Relaxed structures from a DFT study of Ca on Ga's site at the intrinsic stacking fault on (111) in GaAs (F-43m)

They can include metastable forms, forms that only their symmetry keeps from distorting, and reference structures, such as a clean host or a free molecule. Many lattices were held, and may come from another functional. Learned potentials proposed many of the starting structures, and made any amorphous part.

A periodic cell with the fault and a point defect at one site (96 As, 1 Ca and 95 Ga atoms, charge -1), relaxed in r2SCAN:
192
Lattice="12.0318 -6.9465 0 0 13.8931 0 0 0 26.2312" pbc="T T T"
Ca 0.004 -0.001 0.024
As 6.012 -3.47 2.435
As 10.031 -3.478 2.43
As 4.001 0.001 2.429
As 8.02 0.002 2.442
As 12.03 -0.003 2.436
As 1.999 3.468 2.43
As 6.018 3.477 2.436
As 10.028 3.482 2.43
As 4.009 6.948 2.442
As 8.028 6.946 2.43
As 2.001 10.429 2.43
As -0.001 0.001 2.753
Ga 8.022 -4.631 3.246
Ga 6.007 -1.152 3.25
Ga 4.008 2.316 3.246
Ga -0.001 9.265 3.246
Ga 4.002 9.269 3.25
Ga 2.019 -1.165 3.333
Ga 10.025 -1.166 3.251
Ga -0.001 2.334 3.333
Ga 8.029 2.322 3.251
Ga 2.004 5.781 3.25
Ga 6.023 5.796 3.251
Ga 10.011 5.782 3.333
As 8.022 -4.631 5.71
As 6.018 -1.161 5.714
As 10.029 -1.152 5.715
As 4.008 2.316 5.71
As 8.016 2.318 5.715
As 2.002 5.794 5.715
As 6.013 5.785 5.716
As -0.001 9.265 5.71
As 4.015 9.264 5.715
As 2.042 -1.178 5.778
As 0 2.36 5.778
As 9.989 5.768 5.778
Ga 10.026 -5.787 6.537
Ga 8.025 -2.314 6.526
Ga 2.006 1.159 6.537
Ga 6.013 1.156 6.527
Ga 10.024 1.163 6.527
Ga 4.006 4.632 6.527
Ga 2.007 8.11 6.527
Ga 6.018 8.102 6.526
Ga 0 11.579 6.537
Ga 4.036 -2.329 6.572
Ga 7.996 4.618 6.573
Ga 0 4.661 6.573
As 10.024 -5.786 8.994
As 4.025 -2.323 9.018
As 8.023 -2.315 8.986
As 2.008 1.16 8.994
As 6.015 1.158 8.986
As 10.026 1.16 8.987
As 0 4.649 9.019
As 4.009 4.631 8.987
As 8.006 4.623 9.019
As 2.006 8.107 8.986
As 6.017 8.104 8.986
As 0 11.575 8.994
Ga 6.028 -3.479 9.825
Ga 10.026 -3.47 9.815
Ga 0 0.001 9.81
Ga 4.013 0.001 9.815
Ga 8.021 0.001 9.809
Ga 2.007 3.476 9.815
Ga 6.004 3.467 9.826
Ga 10.026 3.472 9.815
Ga 4.011 6.948 9.809
Ga 8.019 6.948 9.815
Ga 0 6.962 9.826
Ga 2.007 10.419 9.815
As 6.022 -3.476 12.288
As 10.025 -3.473 12.28
As 0 0 12.277
As 4.012 0.002 12.28
As 8.022 0 12.277
As 2.008 3.473 12.28
As 6.011 3.47 12.289
As 10.028 3.472 12.28
As 4.011 6.947 12.277
As 8.021 6.949 12.28
As 0 6.953 12.289
As 2.004 10.419 12.28
Ga 10.027 -5.789 13.106
Ga 4.011 -2.316 13.097
Ga 8.024 -2.313 13.11
Ga 2.004 1.157 13.106
Ga 6.017 1.154 13.11
Ga 10.023 1.159 13.11
Ga 0 4.631 13.098
Ga 4.008 4.633 13.11
Ga 8.021 4.631 13.098
Ga 2.008 8.105 13.11
Ga 6.015 8.101 13.11
Ga 0 11.579 13.106
As 10.028 -5.789 15.57
As 4.006 -2.312 15.557
As 8.022 -2.314 15.572
As 2.005 1.158 15.57
As 6.018 1.157 15.573
As 10.026 1.157 15.573
As 0.001 4.626 15.558
As 4.012 4.633 15.573
As 8.027 4.634 15.558
As 2.007 8.104 15.573
As 6.016 8.104 15.572
As 0.001 11.578 15.57
Ga 6.008 -3.468 16.378
Ga 10.03 -3.473 16.389
Ga 0.001 0 16.397
Ga 4.011 -0.001 16.389
Ga 8.022 0 16.398
Ga 2.005 3.474 16.389
Ga 6.026 3.479 16.379
Ga 10.027 3.475 16.389
Ga 0.001 6.936 16.379
Ga 4.012 6.947 16.398
Ga 8.023 6.945 16.389
Ga 2.007 10.422 16.389
As 5.996 -3.461 18.822
As 10.026 -3.477 18.837
As 0 0 18.847
As 4.008 0.003 18.837
As 8.021 0 18.848
As 2.007 3.47 18.837
As 6.037 3.486 18.822
As 10.03 3.474 18.837
As 0 6.922 18.822
As 4.011 6.947 18.848
As 8.024 6.949 18.837
As 2.001 10.421 18.837
Ga 7.997 -4.617 19.625
Ga 4.036 2.33 19.625
Ga 0 9.233 19.625
Ga 2.006 -1.158 19.672
Ga 6.01 -1.152 19.664
Ga 10.025 -1.165 19.664
Ga 0.001 2.316 19.671
Ga 8.029 2.318 19.664
Ga 2.007 5.781 19.664
Ga 6.022 5.795 19.664
Ga 10.027 5.789 19.671
Ga 4.003 9.265 19.664
As 7.984 -4.61 22.059
As 1.999 -1.154 22.12
As 6.007 -1.151 22.116
As 10.024 -1.168 22.116
As 0 2.309 22.12
As 4.047 2.338 22.058
As 8.03 2.32 22.117
As 2.006 5.779 22.116
As 6.023 5.796 22.116
As 10.033 5.792 22.119
As -0.001 9.219 22.059
As 4 9.266 22.116
Ga 9.972 -5.757 22.898
Ga 4.002 -2.31 22.943
Ga 8.01 -2.313 22.933
Ga 10.03 1.148 22.934
Ga 2.061 1.19 22.896
Ga 6.023 1.167 22.934
Ga -0.001 4.621 22.943
Ga 4.021 4.634 22.933
Ga 8.03 4.637 22.943
Ga 2.001 8.095 22.933
Ga 6.009 8.114 22.933
Ga 0 11.514 22.897
As 9.823 -5.671 25.294
As 2.213 1.279 25.292
As -0.001 11.338 25.293
As 3.992 -2.305 25.398
As 7.98 -2.28 25.39
As 12.03 -2.335 25.398
As 10.015 1.106 25.391
As 6.066 1.177 25.391
As 8.037 4.642 25.398
As 4.05 4.667 25.39
As 2.014 8.052 25.39
As 5.965 8.123 25.39
Ga 5.997 -3.462 26.204
Ga 9.97 -3.444 26.186
Ga 4.063 0.034 26.185
Ga 8.02 0 26.211
Ga 12.03 -0.02 26.205
Ga 10.027 3.412 26.186
Ga 2.059 3.504 26.186
Ga 6.033 3.486 26.205
Ga 4.01 6.948 26.212
Ga 7.968 6.981 26.186
Ga 2.003 10.358 26.186
